Relaxed structures: Fm-3m Rh2P(110) on Fm-3m Cu(100)

3 cells of Rh2P(110) on 10 of Cu(100), with [001] along [01-3]; the film is strained by +2.6% and −3.2% in the plane and +1.1% along its normal. The learned potential PET-MAD placed the film on the substrate, for up to three pairs of terminations. DFT then relaxed up to 6 Å on each side of the interface, with the rest of the substrate held and the rest of the film rigid, and the same atoms of each slab alone.

The interface (70 Cu, 18 P and 36 Rh atoms), relaxed in r2SCAN+rVV10:
124
Lattice="2.5239 5.0479 0 -10.0957 5.0479 0 0 0 35.84" pbc="T T F"
Cu -2.524 2.523 6.698
Cu 0 2.523 6.698
Cu -7.572 5.047 6.698
Cu -5.048 5.047 6.698
Cu -2.524 5.047 6.698
Cu 0 5.047 6.698
Cu 2.524 5.047 6.698
Cu -7.572 7.571 6.698
Cu -5.048 7.571 6.698
Cu -2.524 7.571 6.698
Cu -1.263 1.261 8.416
Cu -6.311 3.784 8.416
Cu -3.787 3.784 8.416
Cu -1.263 3.784 8.416
Cu 1.261 3.785 8.416
Cu -8.834 6.308 8.416
Cu -6.31 6.308 8.416
Cu -3.787 6.308 8.416
Cu -1.263 6.308 8.416
Cu -6.31 8.832 8.416
Cu 0.001 0.001 10.194
Cu -5.047 2.525 10.194
Cu -2.523 2.525 10.194
Cu 0.001 2.525 10.194
Cu -7.571 5.049 10.194
Cu -5.047 5.049 10.194
Cu -2.523 5.049 10.194
Cu 0.001 5.049 10.194
Cu -7.571 7.573 10.194
Cu -5.047 7.573 10.194
Cu -1.262 1.262 11.948
Cu -6.31 3.786 11.948
Cu -3.786 3.786 11.948
Cu -1.262 3.786 11.948
Cu 1.262 3.786 11.948
Cu -8.834 6.31 11.948
Cu -6.31 6.31 11.948
Cu -3.786 6.31 11.948
Cu -1.262 6.31 11.948
Cu -6.31 8.834 11.948
Cu -5.049 2.539 13.719
Cu -2.533 2.521 13.714
Cu 0 2.519 13.731
Cu -10.088 5.047 13.713
Cu -7.566 5.033 13.715
Cu -0.003 5.047 13.729
Cu -5.045 5.058 13.728
Cu -2.532 5.063 13.717
Cu -7.56 7.559 13.715
Cu -5.047 7.566 13.729
Cu -1.269 1.251 15.509
Cu -6.307 3.793 15.489
Cu -3.777 3.829 15.509
Cu -1.315 3.763 15.458
Cu 1.312 3.797 15.455
Cu -8.818 6.263 15.467
Cu -6.313 6.307 15.515
Cu -3.778 6.322 15.515
Cu -1.269 6.352 15.481
Cu -6.312 8.798 15.513
Cu 0.064 2.509 17.073
Cu -0.07 5.019 17.095
Cu -4.926 2.637 17.221
Cu -7.68 4.963 17.227
Cu -5.206 5.094 17.347
Cu -2.544 5.069 17.266
Cu -4.884 7.545 17.338
Cu -7.555 7.561 17.268
Cu -2.454 2.482 17.484
Cu 2.467 5.069 17.454
Rh -3.928 4.114 19.317
Rh -6.115 8.569 19.311
Rh -0.599 2.593 19.409
Rh 0.677 5.107 19.414
Rh -7.277 6.042 19.393
Rh -2.764 6.644 19.394
P -1.643 4.621 19.514
P -5.021 6.339 19.46
P -8.387 8.1 19.512
P -4.609 2.96 21.315
P -7.952 4.691 21.31
Rh -5.624 5.067 21.336
Rh -4.415 7.63 21.332
P -1.227 1.313 21.369
Rh -2.296 3.396 21.405
Rh -1.029 5.923 21.384
Rh -9.002 6.789 21.379
Rh -7.736 9.317 21.405
Rh -0.597 2.564 23.345
Rh -3.981 4.243 23.341
Rh 0.662 5.099 23.346
Rh -7.319 5.92 23.321
P -5.019 6.351 23.335
Rh -2.718 6.785 23.322
Rh -6.053 8.461 23.34
P -1.662 4.672 23.358
P -8.37 8.036 23.357
P -1.232 1.306 25.298
P -4.597 2.989 25.298
Rh -2.277 3.419 25.314
P -7.963 4.671 25.298
Rh -5.643 5.102 25.314
Rh -1.027 5.921 25.314
Rh -9.008 6.785 25.314
Rh -4.392 7.603 25.314
Rh -7.757 9.286 25.314
Rh -0.6 2.565 27.251
Rh -3.966 4.248 27.251
P -1.651 4.672 27.32
Rh 0.664 5.093 27.252
Rh -7.331 5.93 27.251
P -5.017 6.354 27.32
Rh -2.701 6.775 27.252
P -8.382 8.037 27.32
Rh -6.066 8.458 27.252
P -1.227 1.308 29.138
P -4.593 2.99 29.138
P -7.958 4.673 29.138
Rh -2.281 3.404 29.212
Rh -5.646 5.087 29.212
Rh -1.012 5.942 29.21
Rh -9.011 6.77 29.212
Rh -4.377 7.625 29.21
Rh -7.743 9.307 29.21

The strained slab of Fm-3m Rh2P(110) alone (18 P and 36 Rh atoms), relaxed in r2SCAN+rVV10:
54
Lattice="2.5239 5.0479 0 -10.0957 5.0479 0 0 0 23.04" pbc="T T F"
Rh -0.59 2.575 6.632
Rh -3.956 4.258 6.632
Rh 0.663 5.082 6.632
Rh -7.321 5.94 6.632
Rh -2.702 6.765 6.632
Rh -6.068 8.447 6.632
P -1.647 4.67 6.663
P -5.012 6.352 6.663
P -8.377 8.035 6.663
P -1.226 1.304 8.52
P -4.592 2.986 8.52
P -7.957 4.669 8.52
Rh -2.277 3.41 8.579
Rh -5.642 5.093 8.579
Rh -1.018 5.928 8.58
Rh -9.007 6.775 8.579
Rh -4.383 7.61 8.58
Rh -7.748 9.293 8.58
Rh -0.601 2.555 10.532
Rh -3.966 4.238 10.532
P -1.648 4.668 10.54
Rh 0.67 5.098 10.533
Rh -7.332 5.92 10.532
P -5.013 6.351 10.54
Rh -2.695 6.781 10.533
P -8.379 8.033 10.54
Rh -6.061 8.463 10.533
P -1.229 1.304 12.489
P -4.594 2.986 12.489
Rh -2.274 3.417 12.505
P -7.96 4.669 12.489
Rh -5.64 5.099 12.505
Rh -1.024 5.918 12.505
Rh -9.005 6.782 12.505
Rh -4.389 7.601 12.505
Rh -7.754 9.283 12.505
Rh -0.597 2.562 14.442
Rh -3.963 4.245 14.442
Rh 0.667 5.09 14.443
Rh -7.328 5.928 14.442
Rh -2.698 6.773 14.443
Rh -6.064 8.455 14.443
P -1.649 4.669 14.511
P -5.014 6.352 14.511
P -8.379 8.034 14.511
P -1.224 1.305 16.329
P -4.59 2.988 16.329
P -7.955 4.67 16.329
Rh -2.278 3.402 16.403
Rh -5.643 5.084 16.403
Rh -1.009 5.94 16.402
Rh -9.008 6.767 16.403
Rh -4.375 7.622 16.402
Rh -7.74 9.305 16.402
